Relaxed structures: Fm-3m PbSe(100) on Fm-3m Xe(100)

1 cell of PbSe(100) on 1 of Xe(100), with [01-1] along [011]; the film is strained by −0.4% and −0.4% in the plane and +0.4% along its normal. The learned potential PET-MAD placed the film on the substrate, for up to three pairs of terminations. DFT then relaxed up to 6 Å on each side of the interface, with the rest of the substrate held and the rest of the film rigid, and the same atoms of each slab alone.

The interface (8 Pb, 8 Se and 6 Xe atoms), relaxed in r2SCAN+rVV10:
22
Lattice="4.3282 0 0 0 4.3282 0 0 0 56" pbc="T T F"
Xe 2.141 2.17 7.601
Xe 4.317 4.323 10.76
Xe 2.164 2.164 13.88
Xe 0 0 16.94
Xe 2.183 2.142 20.093
Xe 0.043 4.28 23.245
Se 0.081 2.11 26.904
Pb 2.242 4.282 26.924
Pb 0.081 2.104 29.813
Se 2.247 4.265 29.812
Se 0.084 2.102 32.982
Pb 2.248 4.266 32.982
Pb 0.084 2.102 36.065
Se 2.248 4.266 36.065
Se 0.084 2.102 39.148
Pb 2.248 4.266 39.148
Pb 0.084 2.102 42.232
Se 2.248 4.266 42.232
Se 0.081 2.095 45.423
Pb 2.246 4.263 45.451
Pb 0.073 2.106 48.305
Se 2.239 4.266 48.346

The strained slab of Fm-3m PbSe(100) alone (8 Pb and 8 Se atoms), relaxed in r2SCAN+rVV10:
16
Lattice="4.3282 0 0 0 4.3282 0 0 0 34.56" pbc="T T F"
Se 0.086 2.102 6.565
Pb 2.247 4.266 6.601
Pb 0.086 2.103 9.475
Se 2.251 4.267 9.484
Se 0.089 2.104 12.655
Pb 2.253 4.268 12.655
Pb 0.089 2.104 15.739
Se 2.253 4.268 15.739
Se 0.089 2.104 18.822
Pb 2.253 4.268 18.822
Pb 0.089 2.104 21.905
Se 2.253 4.268 21.905
Se 0.087 2.097 25.097
Pb 2.251 4.265 25.125
Pb 0.078 2.108 27.979
Se 2.244 4.268 28.02
